Relaxed crystal structures

NdFe4P12 (Im-3), relaxed in PBE:
{"group": "Im-3", "cell": {"a": 7.814}, "sites": [["Nd", "2a", 0, 0, 0], ["Fe", "8c", 0.25, 0.25, 0.25], ["P", "24g", 0, 0.1517, 0.3529]]}

BaFe4P12 (Im-3), relaxed in PBE:
{"group": "Im-3", "cell": {"a": 7.883}, "sites": [["Ba", "2a", 0, 0, 0], ["Fe", "8c", 0.25, 0.25, 0.25], ["P", "24g", 0, 0.153, 0.3562]]}

VFeP (Pnma), relaxed in PBE:
{"group": "Pnma", "cell": {"a": 5.883, "b": 3.491, "c": 6.683}, "sites": [["V", "4c", 0.0247, 0.25, 0.6737], ["Fe", "4c", 0.1437, 0.25, 0.0618], ["P", "4c", 0.7702, 0.25, 0.1242]]}

Mn3FeP4 (R3), relaxed in PBE:
{"group": "R3", "cell": {"a": 6.353, "c": 7.845}, "sites": [["Fe", "3a", 0, 0, 0.137], ["Mn", "9b", 0.3159, 0.4068, 0.3248], ["P", "3a", 0, 0, 0.8572], ["P", "9b", 0.9386, 0.2199, 0.4215]]}

MnP (P213), no spin, relaxed in PBE:
{"group": "P2_13", "cell": {"a": 4.493}, "sites": [["Mn", "4a", 0.1143, 0.1143, 0.1143], ["P", "4a", 0.8292, 0.8292, 0.8292]]}

Mn5FeP3 (Ama2), relaxed in PBE:
{"group": "Ama2", "cell": {"a": 6.761, "b": 10.301, "c": 6.002}, "sites": [["Mn", "4a", 0, 0, 0.257], ["Mn", "8c", 0.0095, 0.1269, 0.8636], ["Mn", "4b", 0.25, -0.0036, 0.5903], ["Mn", "4b", 0.25, 0.708, 0.6925], ["Fe", "4b", 0.25, 0.2907, 0.6823], ["P", "8c", -0.0006, 0.332, -0.009], ["P", "4b", 0.25, -0.0057, 0.005]]}

Mn5FeP3 (Ama2), no spin, relaxed in PBE:
{"group": "Ama2", "cell": {"a": 7.114, "b": 9.823, "c": 5.659}, "sites": [["Mn", "4a", 0, 0, 0.257], ["Mn", "8c", 0.0009, 0.1277, 0.8764], ["Mn", "4b", 0.25, -0.0005, 0.5912], ["Mn", "4b", 0.25, 0.7045, 0.7103], ["Fe", "4b", 0.25, 0.2997, 0.7059], ["P", "8c", 0, 0.3334, 0.0031], ["P", "4b", 0.25, 0.0002, 0.0012]]}

V4FeP3 (P6322), relaxed in PBE:
{"group": "P6_322", "cell": {"a": 6.822, "c": 4.849}, "sites": [["Fe", "2c", "1/3", "2/3", 0.25], ["V", "2d", "1/3", "2/3", 0.75], ["V", "6g", 0.2524, 0, 0], ["P", "6g", 0.6087, 0, 0]]}

Mn4FeP3 (P6322), relaxed in PBE:
{"group": "P6_322", "cell": {"a": 6.478, "c": 4.9}, "sites": [["Fe", "2c", "1/3", "2/3", 0.25], ["Mn", "2d", "1/3", "2/3", 0.75], ["Mn", "6g", 0.2591, 0, 0], ["P", "6g", 0.6097, 0, 0]]}

Mn4FeP3 (P6322), no spin, relaxed in PBE:
{"group": "P6_322", "cell": {"a": 6.407, "c": 4.86}, "sites": [["Fe", "2c", "1/3", "2/3", 0.25], ["Mn", "2d", "1/3", "2/3", 0.75], ["Mn", "6g", 0.2504, 0, 0], ["P", "6g", 0.605, 0, 0]]}

Nb2FeP3 (R-3c), relaxed in PBE:
{"group": "R-3c", "cell": {"a": 5.629, "c": 19.718}, "sites": [["Fe", "6b", 0, 0, 0], ["Nb", "12c", 0, 0, 0.3301], ["P", "18e", 0.3509, 0, 0.25]]}

NbP (P63/mmc), no spin, relaxed in PBE:
{"group": "P6_3/mmc", "cell": {"a": 3.314, "c": 6.724}, "sites": [["Nb", "2a", 0, 0, 0], ["P", "2c", "1/3", "2/3", 0.25]]}

LiFeP (P4/nmm), relaxed in PBE:
{"group": "P4/nmm", "origin": 2, "cell": {"a": 3.687, "c": 5.872}, "sites": [["Fe", "2a", 0.75, 0.25, 0], ["Li", "2c", 0.25, 0.25, 0.6539], ["P", "2c", 0.25, 0.25, 0.2084]]}

Li3FeP2 (Pn-3m), relaxed in PBE:
{"group": "Pn-3m", "origin": 1, "cell": {"a": 5.614}, "sites": [["Fe", "2a", 0, 0, 0], ["P", "4b", 0.25, 0.25, 0.25], ["Li", "6d", 0, 0.5, 0.5]]}

Lu2FeP2 (Pn-3m), relaxed in PBE:
{"group": "Pn-3m", "origin": 1, "cell": {"a": 5.786}, "sites": [["Fe", "2a", 0, 0, 0], ["P", "4b", 0.25, 0.25, 0.25], ["Lu", "4c", 0.75, 0.75, 0.75]]}
